Relaxed structures from a DFT study of P at the coincidence interface of Ir(111) with β-Si3N4(0001)

They can include metastable forms and reference structures, such as a clean host or a free molecule. Learned potentials proposed many of the starting structures, and made any amorphous part.

A slab (Ir125N96PSi72), relaxed in r2SCAN with the first 67 atoms held:
294
Lattice="13.5935 0 0 -6.7967 11.7723 0 0 0 34.08" pbc="T T F"
N 4.512 0.007 15.265
N 11.263 1.143 15.309
N 2.021 1.412 15.267
N 6.974 1.462 15.267
Si 5.238 1.579 15.294
N 4.63 4.959 15.343
N 0.153 5.286 15.309
N 8.916 5.365 15.309
N -2.256 8.92 15.267
N 1.944 9.202 15.343
N 6.962 9.406 15.343
Si -1.286 10.365 15.294
Si -4.009 11.622 15.294
Si -1.24 2.526 15.41
Si 9.57 3.73 15.41
Si -1.59 5.539 15.41
Si 5.612 6.444 15.424
Si 2.74 7.608 15.424
Si 5.184 9.514 15.424
N 11.308 3.931 15.517
N 4.512 7.856 15.495
Si 10.638 0.276 16.682
Si 7.883 1.437 16.733
Si 1.588 2.211 16.733
N 4.718 2.366 16.71
N 2.419 3.825 16.675
Si 4.221 4.007 16.731
Si 1.216 5.178 16.682
Si 8.479 6.34 16.682
N 6.784 6.451 16.665
N 2.16 6.59 16.665
N -4.545 8.058 16.675
Si -2.731 8.146 16.733
Si 7.99 9.528 16.731
Si 1.325 10.032 16.731
N -0.345 10.422 16.71
N 4.593 10.525 16.665
N -4.431 10.778 16.71
N 2.068 11.683 16.675
N -0.155 2.509 16.801
N 9.012 2.798 16.801
N -2.118 6.487 16.801
Ir 4.514 1.592 18.641
Ir 10.074 1.666 18.585
Ir 0.295 3.995 18.585
Ir 9.963 6.134 18.585
Ir -3.658 10.989 18.641
Ir -0.913 10.986 18.641
Ir -0.835 1.588 18.661
Ir 8.554 3.848 18.661
Ir 7.115 6.255 18.73
Ir -0.98 6.359 18.661
Ir 1.825 6.401 18.73
Ir 4.596 10.91 18.73
Ir 11.308 3.931 18.84
Ir 3.032 3.961 18.783
Ir 5.827 3.951 18.783
Ir 8.624 8.521 18.783
Ir 0.473 8.669 18.783
Ir 7.236 10.947 18.783
Ir 1.879 11.084 18.783
Ir 1.815 1.53 18.889
Ir 7.179 1.582 18.889
Ir 4.49 6.31 18.857
Ir 3.184 8.647 18.857
Ir 5.862 8.61 18.857
Ir -2.255 8.682 18.889
P -1.329 8.672 5.367
N 4.51 0.02 6.513
N 11.31 3.933 6.516
N 4.517 7.85 6.516
N 11.296 1.088 6.72
N 2.048 1.437 6.723
N 6.977 1.375 6.719
N 4.483 5.009 6.714
N 0.194 5.326 6.728
N 8.855 5.367 6.717
N 2.08 9.292 6.721
N 6.983 9.261 6.715
Si -1.242 10.36 6.725
N -2.25 8.921 6.803
Si 5.388 1.464 6.941
Si -1.394 5.387 6.939
Si 2.832 0.059 6.964
Si 12.125 2.438 6.959
Si 9.611 3.972 6.956
Si 5.319 6.354 6.953
Si 2.819 7.891 6.96
Si 5.399 9.302 6.957
N 9.055 0.005 8.082
Si 10.806 0.195 8.062
Si 8.006 1.421 8.057
Si 1.531 2.313 8.061
N 4.715 2.476 8.142
N 2.247 3.927 8.088
Si 4 4.12 8.062
Si 1.212 5.352 8.07
Si 8.305 6.22 8.061
N 9.018 7.843 8.076
Si -2.848 7.996 8.139
Si 7.988 9.289 8.063
Si 1.546 10.162 8.065
N -0.233 10.364 8.13
N -4.488 10.698 8.138
N -0.255 2.539 8.16
N 9.081 2.869 8.15
N -2.091 6.387 8.153
N 6.533 6.449 8.154
N 2.288 6.792 8.158
N 4.712 10.31 8.155
N 4.515 0.012 9.521
N 11.336 1.013 9.581
N 1.973 1.438 9.573
N 7.03 1.482 9.569
Si 5.264 1.639 9.604
Si -1.247 2.466 9.627
Si 9.521 3.76 9.623
N 11.306 3.931 9.553
N 4.531 4.944 9.579
N 0.229 5.41 9.582
N 8.765 5.364 9.577
Si -1.531 5.552 9.629
Si 5.544 6.391 9.627
Si 2.729 7.686 9.627
N 4.513 7.854 9.553
N -2.277 8.866 9.563
N 1.988 9.289 9.58
N 7.022 9.333 9.579
Si 5.256 9.484 9.626
Si -1.241 10.323 9.563
Si -4.062 11.607 9.607
N 9.044 0.002 11.021
Si 10.806 0.186 11.017
Si 8.008 1.438 11.007
Si 1.522 2.314 11.008
N -0.251 2.49 11.047
N 4.751 2.502 11.019
N 9.043 2.888 11.045
N 2.246 3.932 11.022
Si 4.009 4.119 11.018
Si 1.209 5.367 11.02
Si 8.314 6.234 11.017
N -2.051 6.416 11.043
N 6.546 6.41 11.044
N 2.244 6.813 11.046
N 9.04 7.852 11.016
Si -2.792 8.037 11.016
Si 7.998 9.289 11.019
Si 1.523 10.155 11.014
N -0.251 10.321 11.001
N 4.746 10.34 11.045
N -4.558 10.733 11.02
N 4.512 0.008 12.422
N 2 1.441 12.445
N 7.012 1.463 12.443
N -2.272 8.887 12.443
Si -1.241 10.342 12.442
N 11.324 1.044 12.457
Si 5.239 1.629 12.452
Si -1.246 2.491 12.495
Si 9.543 3.75 12.494
N 11.309 3.932 12.501
N 4.528 4.974 12.464
N 0.208 5.389 12.458
N 8.8 5.361 12.455
Si -1.558 5.55 12.496
Si 5.556 6.423 12.497
Si 2.747 7.667 12.497
N 4.511 7.855 12.495
N 2.004 9.28 12.462
N 6.999 9.31 12.463
Si 5.229 9.476 12.497
Si -4.051 11.597 12.454
Si 10.814 0.195 13.897
Si 8.011 1.444 13.881
Si 1.517 2.318 13.881
N -0.255 2.484 13.933
N 4.743 2.499 13.876
N 9.041 2.897 13.932
N 2.251 3.94 13.931
Si 4.031 4.121 13.908
Si 1.199 5.372 13.898
Si 8.319 6.227 13.897
N -2.047 6.413 13.932
N 6.56 6.425 13.919
N 2.249 6.797 13.92
N 9.033 7.855 13.929
Si -2.789 8.031 13.882
Si 7.986 9.306 13.909
Si 1.517 10.138 13.907
N -0.244 10.333 13.871
N 4.727 10.344 13.919
N -4.558 10.733 13.876
N 2.252 11.77 13.932
Ir 11.317 0.819 20.842
Ir 0.403 5.487 20.844
Ir 8.613 5.475 20.843
Ir 0.423 0.786 20.996
Ir 3.199 0.764 20.951
Ir 5.829 0.761 20.952
Ir 8.603 0.817 21.022
Ir -0.93 3.137 21.004
Ir 1.763 3.137 21.02
Ir 4.486 3.136 20.956
Ir 9.949 3.146 21.004
Ir 7.238 3.154 20.995
Ir -2.278 5.495 21.004
Ir 3.113 5.493 20.971
Ir 5.867 5.466 20.985
Ir -3.623 7.823 21.019
Ir -0.918 7.838 20.997
Ir 7.252 7.818 20.971
Ir 1.773 7.87 20.983
Ir 4.513 7.851 21.019
Ir -4.984 10.185 20.954
Ir 0.444 10.231 20.955
Ir 3.171 10.242 20.973
Ir 5.899 10.216 20.986
Ir -2.285 10.256 20.953
Ir 4.513 0.002 23.216
Ir 7.231 0.008 23.179
Ir 0.423 2.35 23.202
Ir 3.15 2.353 23.18
Ir 5.87 2.362 23.197
Ir 8.592 2.371 23.204
Ir 11.304 2.351 23.188
Ir -0.917 4.709 23.185
Ir 1.795 4.721 23.189
Ir 4.501 4.706 23.186
Ir 7.222 4.723 23.196
Ir 9.949 4.719 23.185
Ir -2.272 7.059 23.204
Ir 0.45 7.068 23.196
Ir 3.143 7.074 23.193
Ir 5.871 7.053 23.193
Ir 8.583 7.061 23.19
Ir -3.637 9.418 23.178
Ir -0.919 9.42 23.196
Ir 1.796 9.435 23.186
Ir 4.527 9.425 23.194
Ir 7.244 9.413 23.186
Ir -5.005 11.771 23.196
Ir 3.16 11.771 23.189
Ir 5.868 11.761 23.195
Ir 1.793 1.569 25.412
Ir 4.507 1.571 25.39
Ir 7.229 1.577 25.413
Ir 9.954 1.579 25.392
Ir 12.667 1.571 25.403
Ir 0.429 3.927 25.391
Ir 3.144 3.926 25.394
Ir 5.872 3.929 25.4
Ir 8.591 3.932 25.403
Ir 11.31 3.927 25.404
Ir -0.92 6.28 25.403
Ir 1.79 6.28 25.404
Ir 4.512 6.281 25.403
Ir 7.237 6.277 25.404
Ir 9.954 6.276 25.393
Ir -2.278 8.636 25.413
Ir 0.437 8.635 25.401
Ir 3.155 8.638 25.401
Ir 5.875 8.634 25.402
Ir 8.599 8.628 25.395
Ir -3.637 10.986 25.39
Ir -0.923 10.998 25.39
Ir 1.799 11 25.395
Ir 4.515 10.997 25.404
Ir 7.231 10.989 25.4
Ir 0.438 0.784 27.582
Ir 3.158 0.785 27.575
Ir 5.871 0.785 27.576
Ir 8.592 0.793 27.575
Ir 11.306 0.785 27.575
Ir -0.927 3.145 27.576
Ir 1.789 3.138 27.573
Ir 4.515 3.144 27.56
Ir 7.229 3.142 27.579
Ir 9.955 3.145 27.577
Ir -2.282 5.49 27.577
Ir 0.44 5.494 27.576
Ir 3.151 5.497 27.569
Ir 5.873 5.493 27.576
Ir 8.593 5.5 27.576
Ir -3.636 7.848 27.573
Ir 7.233 7.847 27.569
Ir -0.924 7.854 27.579
Ir 1.791 7.851 27.575
Ir 4.514 7.851 27.576
Ir -5.005 10.205 27.56
Ir -2.283 10.208 27.577
Ir 0.439 10.203 27.56
Ir 3.156 10.207 27.569
Ir 5.877 10.209 27.575

A slab (Ir125N96PSi72), relaxed in r2SCAN with the first 67 atoms held:
294
Lattice="13.5935 0 0 -6.7967 11.7723 0 0 0 34.08" pbc="T T F"
N 4.512 0.007 15.265
N 11.263 1.143 15.309
N 2.021 1.412 15.267
N 6.974 1.462 15.267
Si 5.238 1.579 15.294
N 4.63 4.959 15.343
N 0.153 5.286 15.309
N 8.916 5.365 15.309
N -2.256 8.92 15.267
N 1.944 9.202 15.343
N 6.962 9.406 15.343
Si -1.286 10.365 15.294
Si -4.009 11.622 15.294
Si -1.24 2.526 15.41
Si 9.57 3.73 15.41
Si -1.59 5.539 15.41
Si 5.612 6.444 15.424
Si 2.74 7.608 15.424
Si 5.184 9.514 15.424
N 11.308 3.931 15.517
N 4.512 7.856 15.495
Si 10.638 0.276 16.682
Si 7.883 1.437 16.733
Si 1.588 2.211 16.733
N 4.718 2.366 16.71
N 2.419 3.825 16.675
Si 4.221 4.007 16.731
Si 1.216 5.178 16.682
Si 8.479 6.34 16.682
N 6.784 6.451 16.665
N 2.16 6.59 16.665
N -4.545 8.058 16.675
Si -2.731 8.146 16.733
Si 7.99 9.528 16.731
Si 1.325 10.032 16.731
N -0.345 10.422 16.71
N 4.593 10.525 16.665
N -4.431 10.778 16.71
N 2.068 11.683 16.675
N -0.155 2.509 16.801
N 9.012 2.798 16.801
N -2.118 6.487 16.801
Ir 4.514 1.592 18.641
Ir 10.074 1.666 18.585
Ir 0.295 3.995 18.585
Ir 9.963 6.134 18.585
Ir -3.658 10.989 18.641
Ir -0.913 10.986 18.641
Ir -0.835 1.588 18.661
Ir 8.554 3.848 18.661
Ir 7.115 6.255 18.73
Ir -0.98 6.359 18.661
Ir 1.825 6.401 18.73
Ir 4.596 10.91 18.73
Ir 11.308 3.931 18.84
Ir 3.032 3.961 18.783
Ir 5.827 3.951 18.783
Ir 8.624 8.521 18.783
Ir 0.473 8.669 18.783
Ir 7.236 10.947 18.783
Ir 1.879 11.084 18.783
Ir 1.815 1.53 18.889
Ir 7.179 1.582 18.889
Ir 4.49 6.31 18.857
Ir 3.184 8.647 18.857
Ir 5.862 8.61 18.857
Ir -2.255 8.682 18.889
P 5.471 3.677 5.624
N 4.51 0.079 6.5
N 11.313 3.932 6.518
Si 5.675 6.371 6.643
N 4.496 7.775 6.551
N 11.287 1.089 6.712
N 2.034 1.454 6.696
N 6.945 1.63 6.733
N 4.808 4.744 6.729
N 0.188 5.348 6.717
N 8.872 5.37 6.732
N -2.305 8.993 6.736
N 6.947 9.196 6.733
N 2.056 9.27 6.732
Si 5.285 1.71 6.768
Si 2.821 0.072 6.931
Si 12.119 2.436 6.951
Si 9.614 3.969 6.963
Si -1.399 5.385 6.956
Si 2.823 7.883 6.978
Si 5.358 9.245 6.966
Si -1.498 10.366 6.957
Si 10.786 0.193 8.047
Si 1.517 2.307 8.045
N 9.021 0.021 8.052
Si 7.981 1.463 8.061
N 2.242 3.94 8.054
Si 1.193 5.367 8.066
Si 8.342 6.241 8.077
N 9.049 7.86 8.085
Si -2.791 8.064 8.052
Si 7.995 9.275 8.053
Si 1.522 10.169 8.053
N 4.693 10.304 8.147
N -0.255 10.425 8.14
N -4.533 10.733 8.122
N 4.643 2.437 8.232
N -0.26 2.541 8.154
N 9.096 2.874 8.171
Si 3.976 4.042 8.178
N -2.086 6.397 8.15
N 6.559 6.402 8.152
N 2.315 6.76 8.161
N -2.3 11.757 9.549
N 11.329 1.011 9.572
N 1.961 1.445 9.565
N 7.018 1.48 9.577
Si 5.248 1.608 9.613
Si -1.253 2.467 9.622
Si 9.53 3.767 9.632
N 11.313 3.934 9.56
N 4.516 4.962 9.575
N 0.227 5.413 9.581
N 8.79 5.37 9.592
Si -1.541 5.566 9.622
Si 5.554 6.407 9.58
Si 2.738 7.686 9.625
N 4.516 7.865 9.554
N -2.256 8.858 9.575
N 1.972 9.287 9.574
N 7.021 9.331 9.577
Si 5.258 9.49 9.62
Si -1.249 10.316 9.605
Si -4.083 11.606 9.596
N 9.045 0.002 11.018
Si 10.806 0.187 11.01
Si 8.005 1.438 11.005
Si 1.518 2.314 11.002
N -0.254 2.489 11.046
N 4.751 2.497 11.035
N 2.248 3.933 11.014
Si 4.013 4.115 11.029
Si 1.209 5.372 11.015
Si 8.311 6.237 11.016
N -2.053 6.415 11.049
N 6.539 6.407 11.029
N 2.247 6.815 11.046
N 9.037 7.854 11.027
Si -2.793 8.035 11.005
Si 7.994 9.287 11.015
Si 1.525 10.155 11.013
N -0.244 10.327 11.023
N 4.746 10.343 11.045
N -4.573 10.738 11.019
N 9.043 2.888 11.051
N 4.511 0.007 12.434
N 1.998 1.443 12.442
N 7.013 1.462 12.448
N -2.275 8.886 12.445
Si -4.053 11.596 12.448
N 11.323 1.044 12.456
Si 5.239 1.629 12.459
Si -1.249 2.492 12.493
Si 9.54 3.751 12.495
N 11.307 3.932 12.508
N 4.529 4.976 12.466
N 0.209 5.389 12.457
N 8.795 5.361 12.46
Si -1.559 5.55 12.493
Si 5.558 6.427 12.484
Si 2.75 7.668 12.495
N 4.511 7.857 12.498
N 2.008 9.281 12.464
N 6.996 9.309 12.465
Si 5.229 9.478 12.493
Si -1.244 10.339 12.452
Si 10.815 0.194 13.893
Si 8.012 1.445 13.879
Si 1.516 2.317 13.877
N -0.256 2.484 13.934
N 4.744 2.5 13.884
N 9.041 2.897 13.937
N 2.252 3.94 13.933
Si 4.032 4.121 13.907
Si 1.199 5.372 13.894
Si 8.316 6.228 13.895
N -2.046 6.412 13.935
N 6.557 6.426 13.918
N 2.25 6.797 13.922
N 9.032 7.855 13.937
Si -2.79 8.03 13.879
Si 7.986 9.306 13.904
Si 1.518 10.139 13.904
N -0.243 10.332 13.879
N 4.727 10.344 13.921
N -4.56 10.735 13.878
N 2.253 11.77 13.936
Ir 11.317 0.819 20.843
Ir 0.402 5.488 20.844
Ir 8.612 5.476 20.844
Ir 0.422 0.787 20.996
Ir 3.198 0.765 20.951
Ir 5.828 0.762 20.952
Ir 8.602 0.818 21.022
Ir -0.931 3.138 21.004
Ir 1.762 3.138 21.019
Ir 4.485 3.136 20.956
Ir 9.948 3.147 21.004
Ir 7.237 3.155 20.995
Ir -2.279 5.496 21.003
Ir 3.112 5.494 20.971
Ir 5.866 5.467 20.984
Ir -3.624 7.824 21.019
Ir -0.919 7.839 20.997
Ir 7.251 7.818 20.971
Ir 1.772 7.871 20.983
Ir 4.512 7.851 21.02
Ir -4.985 10.186 20.954
Ir 0.443 10.232 20.955
Ir 3.17 10.243 20.972
Ir 5.899 10.217 20.985
Ir -2.286 10.257 20.953
Ir 1.79 0 23.196
Ir 4.512 0.004 23.216
Ir 7.23 0.009 23.179
Ir 9.955 -0.001 23.189
Ir 0.422 2.351 23.202
Ir 3.148 2.354 23.179
Ir 5.869 2.363 23.197
Ir 8.59 2.372 23.204
Ir 11.303 2.353 23.187
Ir -0.919 4.71 23.184
Ir 1.793 4.722 23.189
Ir 4.499 4.708 23.186
Ir 7.22 4.724 23.196
Ir 9.947 4.72 23.185
Ir -2.274 7.06 23.204
Ir 0.448 7.069 23.196
Ir 3.142 7.076 23.193
Ir 5.869 7.054 23.193
Ir 8.582 7.062 23.19
Ir -3.639 9.419 23.178
Ir -0.921 9.421 23.196
Ir 1.794 9.436 23.186
Ir 4.525 9.426 23.194
Ir 7.242 9.414 23.186
Ir 5.867 11.763 23.195
Ir 1.79 1.571 25.412
Ir 4.505 1.572 25.39
Ir 7.227 1.579 25.413
Ir 9.952 1.581 25.392
Ir 12.665 1.572 25.403
Ir 0.427 3.929 25.391
Ir 3.142 3.928 25.394
Ir 5.87 3.931 25.4
Ir 8.589 3.933 25.403
Ir 11.308 3.929 25.403
Ir -0.922 6.281 25.403
Ir 1.787 6.282 25.404
Ir 4.51 6.283 25.403
Ir 7.234 6.279 25.404
Ir 9.952 6.278 25.393
Ir -2.28 8.638 25.412
Ir 0.435 8.637 25.4
Ir 3.153 8.64 25.401
Ir 5.873 8.636 25.402
Ir 8.597 8.63 25.395
Ir -3.639 10.988 25.39
Ir -0.925 10.999 25.39
Ir 1.797 11.002 25.395
Ir 4.513 10.998 25.404
Ir 7.229 10.991 25.4
Ir 0.435 0.786 27.581
Ir 3.155 0.787 27.575
Ir 5.869 0.787 27.576
Ir 8.589 0.795 27.574
Ir 11.304 0.787 27.575
Ir -0.93 3.147 27.576
Ir 1.786 3.14 27.572
Ir 4.512 3.146 27.56
Ir 7.227 3.144 27.579
Ir 9.952 3.147 27.577
Ir -2.285 5.492 27.577
Ir 0.438 5.496 27.576
Ir 3.148 5.499 27.569
Ir 5.87 5.495 27.576
Ir 8.59 5.502 27.576
Ir 7.231 7.849 27.569
Ir -3.639 7.85 27.573
Ir -0.927 7.856 27.579
Ir 1.789 7.853 27.575
Ir 4.512 7.853 27.576
Ir -5.007 10.207 27.56
Ir -2.285 10.21 27.577
Ir 0.436 10.205 27.559
Ir 3.154 10.209 27.569
Ir 5.875 10.211 27.575

A slab (Ir125N96PSi72), relaxed in r2SCAN with the first 67 atoms held:
294
Lattice="13.5935 0 0 -6.7967 11.7723 0 0 0 34.08" pbc="T T F"
N 4.512 0.007 15.265
N 11.263 1.143 15.309
N 2.021 1.412 15.267
N 6.974 1.462 15.267
Si 5.238 1.579 15.294
N 4.63 4.959 15.343
N 0.153 5.286 15.309
N 8.916 5.365 15.309
N -2.256 8.92 15.267
N 1.944 9.202 15.343
N 6.962 9.406 15.343
Si -1.286 10.365 15.294
Si -4.009 11.622 15.294
Si -1.24 2.526 15.41
Si 9.57 3.73 15.41
Si -1.59 5.539 15.41
Si 5.612 6.444 15.424
Si 2.74 7.608 15.424
Si 5.184 9.514 15.424
N 11.308 3.931 15.517
N 4.512 7.856 15.495
Si 10.638 0.276 16.682
Si 7.883 1.437 16.733
Si 1.588 2.211 16.733
N 4.718 2.366 16.71
N 2.419 3.825 16.675
Si 4.221 4.007 16.731
Si 1.216 5.178 16.682
Si 8.479 6.34 16.682
N 6.784 6.451 16.665
N 2.16 6.59 16.665
N -4.545 8.058 16.675
Si -2.731 8.146 16.733
Si 7.99 9.528 16.731
Si 1.325 10.032 16.731
N -0.345 10.422 16.71
N 4.593 10.525 16.665
N -4.431 10.778 16.71
N 2.068 11.683 16.675
N -0.155 2.509 16.801
N 9.012 2.798 16.801
N -2.118 6.487 16.801
Ir 4.514 1.592 18.641
Ir 10.074 1.666 18.585
Ir 0.295 3.995 18.585
Ir 9.963 6.134 18.585
Ir -3.658 10.989 18.641
Ir -0.913 10.986 18.641
Ir -0.835 1.588 18.661
Ir 8.554 3.848 18.661
Ir 7.115 6.255 18.73
Ir -0.98 6.359 18.661
Ir 1.825 6.401 18.73
Ir 4.596 10.91 18.73
Ir 11.308 3.931 18.84
Ir 3.032 3.961 18.783
Ir 5.827 3.951 18.783
Ir 8.624 8.521 18.783
Ir 0.473 8.669 18.783
Ir 7.236 10.947 18.783
Ir 1.879 11.084 18.783
Ir 1.815 1.53 18.889
Ir 7.179 1.582 18.889
Ir 4.49 6.31 18.857
Ir 3.184 8.647 18.857
Ir 5.862 8.61 18.857
Ir -2.255 8.682 18.889
P 7.844 5.131 5.527
N 4.502 0.011 6.499
N 11.217 3.953 6.502
N 4.628 7.752 6.504
N 11.248 1.111 6.711
N 6.968 1.385 6.715
N 2.042 1.46 6.693
Si 9.427 3.846 6.725
N 4.527 4.965 6.739
N 0.133 5.316 6.749
N -2.304 8.94 6.717
N 7.023 9.273 6.711
Si 5.599 6.188 6.767
N 2.175 9.225 6.758
Si 2.802 0.071 6.932
Si 5.384 1.462 6.947
Si 12.062 2.472 6.946
N 8.844 5.473 6.862
Si 5.432 9.237 6.942
Si -1.472 10.294 6.944
Si -1.454 5.364 6.974
Si 2.939 7.82 6.966
Si 10.805 0.173 8.039
Si 1.506 2.321 8.038
Si 1.569 10.128 8.047
Si 7.994 1.414 8.052
N -0.284 2.536 8.133
N 8.996 2.917 8.121
N 2.226 3.926 8.082
Si 3.985 4.12 8.067
Si 1.192 5.353 8.064
N -4.529 7.931 8.141
Si -2.772 8.068 8.075
Si 8.003 9.338 8.068
N 4.736 10.294 8.127
N -0.235 10.361 8.127
N -4.507 10.753 8.142
N 2.251 11.762 8.073
N 4.694 2.456 8.155
N -2.137 6.387 8.166
N 6.586 6.435 8.198
Si 8.335 6.374 8.244
N 2.309 6.757 8.162
N 4.523 0.003 9.532
N 11.304 3.924 9.542
N 11.33 1.004 9.566
N 1.963 1.45 9.562
N 7.026 1.469 9.572
Si 5.263 1.635 9.607
Si -1.255 2.46 9.609
Si 9.522 3.768 9.582
N 4.526 4.943 9.582
N 0.217 5.418 9.587
N 8.816 5.396 9.62
Si -1.548 5.556 9.626
Si 5.539 6.392 9.603
Si 2.73 7.675 9.618
N 4.512 7.858 9.555
N -2.239 8.865 9.586
N 1.982 9.281 9.585
N 7.024 9.348 9.582
Si 5.256 9.485 9.612
Si -1.226 10.318 9.601
Si -4.064 11.627 9.604
N 9.048 0.005 11.024
Si 10.808 0.184 11.006
Si 8.011 1.442 10.999
Si 1.517 2.321 10.998
N -0.256 2.487 11.037
N 4.748 2.5 11.023
N 9.041 2.9 11.024
N 2.242 3.936 11.026
Si 4.007 4.122 11.015
Si 1.205 5.373 11.015
N 6.542 6.407 11.046
N 2.243 6.814 11.05
N 9.039 7.859 11.041
Si -2.787 8.037 11.013
Si 7.998 9.298 11.018
Si 1.534 10.155 11.014
N -0.235 10.331 11.024
N 4.744 10.339 11.04
N -4.556 10.743 11.019
Si 8.312 6.242 11.054
N -2.057 6.412 11.053
N 4.515 0.009 12.431
N 1.998 1.445 12.441
N 7.016 1.468 12.443
N -2.269 8.887 12.45
N 11.323 1.043 12.453
Si 5.241 1.631 12.451
Si -1.247 2.491 12.486
Si 9.544 3.747 12.482
N 11.308 3.931 12.502
N 4.527 4.974 12.467
N 0.207 5.389 12.461
N 8.798 5.357 12.475
Si -1.558 5.549 12.495
Si 5.554 6.423 12.492
Si 2.749 7.666 12.493
N 4.511 7.856 12.502
N 2.011 9.282 12.467
N 6.998 9.316 12.465
Si 5.227 9.477 12.49
Si -1.24 10.342 12.451
Si -4.05 11.601 12.45
N 9.049 -0.001 13.937
Si 10.815 0.195 13.891
Si 8.013 1.447 13.877
Si 1.515 2.318 13.876
N -0.257 2.484 13.932
N 4.744 2.499 13.88
N 9.043 2.897 13.931
N 2.251 3.94 13.939
Si 4.031 4.12 13.904
Si 1.199 5.373 13.894
Si 8.315 6.229 13.903
N -2.048 6.412 13.937
N 6.557 6.426 13.923
N 2.25 6.798 13.923
N 9.031 7.855 13.94
Si -2.789 8.029 13.88
Si 7.986 9.309 13.904
Si 1.519 10.14 13.904
N -0.241 10.335 13.881
N 4.727 10.344 13.921
N -4.557 10.735 13.878
Ir 11.318 0.818 20.843
Ir 0.404 5.487 20.845
Ir 8.613 5.474 20.844
Ir 0.424 0.785 20.996
Ir 3.199 0.763 20.951
Ir 5.83 0.761 20.952
Ir 8.604 0.816 21.022
Ir -0.929 3.136 21.003
Ir 1.764 3.137 21.02
Ir 4.487 3.135 20.956
Ir 9.949 3.146 21.004
Ir 7.239 3.153 20.995
Ir -2.277 5.495 21.004
Ir 3.114 5.492 20.971
Ir 5.867 5.466 20.984
Ir -3.622 7.823 21.019
Ir -0.918 7.838 20.997
Ir 4.513 7.85 21.02
Ir 7.253 7.816 20.97
Ir 1.773 7.87 20.983
Ir -4.983 10.184 20.954
Ir 0.445 10.231 20.955
Ir 3.172 10.242 20.972
Ir 5.9 10.216 20.985
Ir -2.285 10.256 20.953
Ir 4.515 0.002 23.217
Ir 7.233 0.007 23.179
Ir 0.425 2.349 23.203
Ir 3.151 2.352 23.18
Ir 5.872 2.361 23.197
Ir 8.593 2.37 23.205
Ir 11.306 2.35 23.187
Ir -0.916 4.708 23.184
Ir 1.796 4.72 23.189
Ir 4.502 4.705 23.187
Ir 7.223 4.722 23.196
Ir 9.95 4.718 23.185
Ir -2.271 7.058 23.204
Ir 0.451 7.067 23.197
Ir 3.144 7.074 23.194
Ir 5.872 7.052 23.193
Ir 8.584 7.06 23.19
Ir -3.636 9.417 23.178
Ir -0.918 9.419 23.197
Ir 1.797 9.434 23.186
Ir 4.528 9.424 23.194
Ir 7.245 9.412 23.186
Ir -5.004 11.77 23.196
Ir 3.161 11.77 23.189
Ir 5.87 11.76 23.196
Ir 1.794 1.568 25.413
Ir 4.509 1.569 25.391
Ir 7.23 1.576 25.413
Ir 9.955 1.578 25.393
Ir 12.668 1.569 25.403
Ir 0.43 3.926 25.392
Ir 3.146 3.925 25.395
Ir 5.874 3.928 25.401
Ir 8.592 3.93 25.404
Ir 11.312 3.926 25.404
Ir -0.918 6.278 25.404
Ir 1.791 6.279 25.405
Ir 4.513 6.28 25.403
Ir 7.238 6.276 25.404
Ir 9.956 6.275 25.394
Ir -2.277 8.635 25.413
Ir 0.438 8.634 25.401
Ir 3.157 8.637 25.402
Ir 5.877 8.633 25.403
Ir 8.6 8.627 25.395
Ir -3.636 10.985 25.391
Ir -0.921 10.996 25.391
Ir 1.8 10.999 25.396
Ir 4.517 10.995 25.404
Ir 7.233 10.988 25.401
Ir 0.439 0.782 27.582
Ir 3.159 0.784 27.576
Ir 5.873 0.784 27.577
Ir 8.594 0.792 27.575
Ir 11.308 0.784 27.575
Ir -0.926 3.143 27.577
Ir 1.79 3.136 27.573
Ir 4.516 3.143 27.561
Ir 7.231 3.141 27.58
Ir 9.957 3.143 27.578
Ir -2.281 5.489 27.577
Ir 0.442 5.492 27.576
Ir 3.153 5.496 27.57
Ir 5.874 5.491 27.577
Ir 8.594 5.499 27.577
Ir -3.635 7.847 27.574
Ir 1.793 7.849 27.576
Ir 4.516 7.85 27.577
Ir 7.235 7.845 27.569
Ir -0.923 7.852 27.579
Ir -5.003 10.203 27.561
Ir -2.281 10.207 27.578
Ir 0.44 10.202 27.56
Ir 3.158 10.206 27.569
Ir 5.879 10.207 27.576
